Relaxed structures from a DFT study of the 180° domain wall on (10-10) in wurtzite Al0.167Ga0.833N

They can include metastable forms and reference structures, such as a clean host or a free molecule. Learned potentials proposed many of the starting structures, and made any amorphous part.

The alloy with the wall at one place (Al18Ga90N108), relaxed in r2SCAN+rVV10:
216
Lattice="10.2906 0 0 0 9.4913 0 -0.0232 1.5811 24.7463" pbc="T T T"
N 2.805 8.611 0.907
N 2.872 2.291 0.97
Al 4.787 2.288 0.959
N 7.975 2.287 0.972
Ga 9.945 2.299 0.995
N 2.824 5.447 0.955
Ga 4.799 5.438 0.975
Al 9.931 5.444 0.981
N 8.02 5.45 0.979
Ga 4.793 8.62 0.957
N 7.964 8.611 0.97
Ga 9.942 8.606 0.988
Ga 2.216 0.702 1.831
N 5.389 0.74 1.831
Ga 7.332 0.706 1.841
N 5.413 3.828 1.831
Ga 2.192 3.869 1.838
N 0.251 6.99 1.847
Ga 2.194 7.033 1.827
N 5.416 7.034 1.849
N 0.282 0.705 1.861
N 0.24 3.909 1.89
Ga 7.356 3.873 1.856
Ga 7.355 7.024 1.855
N 2.83 0.705 3.68
Ga 4.772 0.708 3.681
N 7.972 0.703 3.679
Ga 9.915 0.711 3.689
N 2.841 3.874 3.673
Ga 4.783 3.873 3.679
N 8.014 3.906 3.702
Al 9.914 3.881 3.687
N 2.831 7.022 3.673
Ga 4.779 7.02 3.689
N 7.962 6.993 3.709
Ga 9.909 7.009 3.692
N 0.244 2.329 4.564
Ga 2.196 2.295 4.589
N 5.412 2.29 4.595
Ga 7.36 2.301 4.592
N 0.232 5.409 4.621
Ga 2.186 5.442 4.597
N 5.472 5.446 4.596
Al 7.375 5.44 4.605
N 0.256 8.606 4.588
Ga 2.202 8.609 4.588
N 5.403 8.611 4.594
Ga 7.349 8.606 4.596
N 2.811 2.327 6.436
Ga 4.765 2.294 6.422
N 7.992 2.288 6.424
Ga 9.935 2.305 6.415
N 2.827 5.411 6.433
Ga 4.777 5.448 6.418
N 8.024 5.446 6.389
Al 9.928 5.439 6.418
N 2.83 8.608 6.421
Ga 4.776 8.604 6.431
N 7.976 8.613 6.432
Ga 9.92 8.602 6.424
N 0.26 0.706 7.329
Ga 2.206 0.711 7.332
N 5.404 0.708 7.329
Ga 7.349 0.711 7.342
N 0.296 3.908 7.318
Al 2.2 3.873 7.33
N 5.421 3.872 7.336
Ga 7.362 3.874 7.337
N 0.251 6.988 7.312
Ga 2.204 7.017 7.337
Ga 7.35 7.016 7.332
N 5.396 7.021 7.378
N 2.825 3.865 9.112
N 2.844 0.706 9.161
Ga 4.788 0.704 9.165
N 7.963 0.74 9.186
Ga 9.912 0.706 9.161
N 7.969 3.835 9.187
Ga 4.779 3.873 9.165
Ga 9.925 3.872 9.154
N 2.886 7.031 9.157
Al 4.783 7.025 9.165
N 7.981 7.027 9.169
Ga 9.925 7.024 9.157
N 5.394 8.574 10.049
N 0.263 2.287 10.079
Ga 2.206 2.291 10.065
N 5.46 2.29 10.067
Al 7.356 2.286 10.08
N 0.279 5.449 10.079
Ga 2.226 5.448 10.07
Ga 7.332 5.442 10.079
N 5.373 5.485 10.094
N 0.264 8.613 10.075
Ga 2.215 8.609 10.07
Ga 7.343 8.62 10.081
N 2.849 2.283 11.895
Ga 4.8 2.284 11.895
N 7.949 2.251 11.878
Ga 9.907 2.281 11.908
N 2.889 5.445 11.9
N 7.984 5.445 11.907
Ga 9.926 5.448 11.906
Al 4.785 5.452 11.892
N 2.841 8.619 11.907
Ga 4.792 8.61 11.898
N 7.964 8.648 11.928
Ga 9.918 8.617 11.913
N 0.264 3.863 12.821
Ga 2.21 3.868 12.806
N 5.395 3.907 12.781
Ga 7.342 3.854 12.81
N 0.271 7.03 12.817
Ga 2.213 7.025 12.808
N 5.392 6.993 12.792
Ga 7.338 7.034 12.808
Ga 2.189 10.2 12.81
N 5.473 10.191 12.801
Al 7.368 10.205 12.814
N 0.242 10.199 12.864
N 2.85 3.859 14.643
Ga 4.788 3.865 14.634
Ga 4.781 7.029 14.644
N 7.994 7.03 14.639
N 2.864 10.201 14.634
Ga 4.797 10.198 14.629
N 8.011 10.241 14.61
N 7.975 3.825 14.659
Ga 9.919 3.853 14.663
N 2.841 7.033 14.653
Ga 9.932 7.038 14.659
Al 9.909 10.202 14.655
N 0.245 2.244 15.525
Ga 2.228 2.279 15.537
N 5.456 2.285 15.497
Al 7.364 2.273 15.519
N 0.256 5.444 15.538
Ga 2.235 5.441 15.539
N 5.397 5.446 15.528
Ga 7.372 5.44 15.521
Ga 2.224 8.627 15.527
N 5.408 8.615 15.517
Ga 7.384 8.635 15.507
N 0.235 8.658 15.516
Ga 5.46 2.284 17.443
N 7.449 2.277 17.407
N 7.437 8.621 17.447
Ga 0.333 2.279 17.466
N 2.321 2.284 17.485
Ga 0.328 5.443 17.474
N 2.312 5.407 17.485
Ga 5.453 5.44 17.466
N 7.433 5.447 17.462
Ga 0.322 8.623 17.458
Ga 5.459 8.621 17.458
N 2.305 8.656 17.472
Al 2.91 3.848 18.336
N 4.799 3.855 18.34
Ga 8.057 3.854 18.322
Ga 2.908 7.036 18.328
N 4.845 7.033 18.345
Ga 8.057 7.037 18.331
N 9.996 7.035 18.341
Al 2.909 10.209 18.334
N 4.8 10.203 18.342
Ga 8.056 10.2 18.336
N 9.993 3.859 18.352
N 9.991 10.198 18.36
N 2.321 3.821 20.147
N 2.312 10.235 20.142
Ga 0.365 3.859 20.183
Ga 5.471 3.851 20.176
N 7.417 3.858 20.16
Ga 0.333 7.041 20.185
N 2.274 7.037 20.172
Ga 5.501 7.034 20.178
N 7.45 7.069 20.186
Ga 0.355 10.193 20.189
Ga 5.479 10.207 20.179
N 7.43 10.162 20.185
Al 2.919 2.279 21.067
N 4.819 2.286 21.126
Ga 8.054 2.277 21.078
N 9.999 2.285 21.094
Ga 2.918 5.438 21.055
N 4.86 5.447 21.08
Ga 8.06 5.449 21.063
N 10.006 5.444 21.084
Ga 2.915 8.631 21.065
N 4.852 8.613 21.075
Al 8.056 8.618 21.071
N 9.954 8.617 21.093
N 2.31 2.247 22.869
Ga 0.362 2.281 22.929
Al 5.461 2.288 22.916
N 7.35 2.283 22.898
Ga 0.341 5.449 22.929
N 2.279 5.439 22.893
Ga 5.486 5.434 22.926
N 7.424 5.45 22.901
Ga 0.34 8.613 22.929
Ga 5.487 8.623 22.913
N 7.432 8.611 22.859
N 2.284 8.658 22.911
Ga 2.907 3.85 23.772
N 4.897 3.829 23.82
Ga 8.024 3.854 23.781
N 10.009 3.861 23.802
Ga 2.887 7.041 23.765
N 4.866 7.033 23.786
Ga 8.047 7.037 23.783
N 10.037 7.029 23.846
Al 2.913 10.2 23.77
N 4.829 10.228 23.755
Ga 8.021 10.199 23.775
N 9.997 10.2 23.8
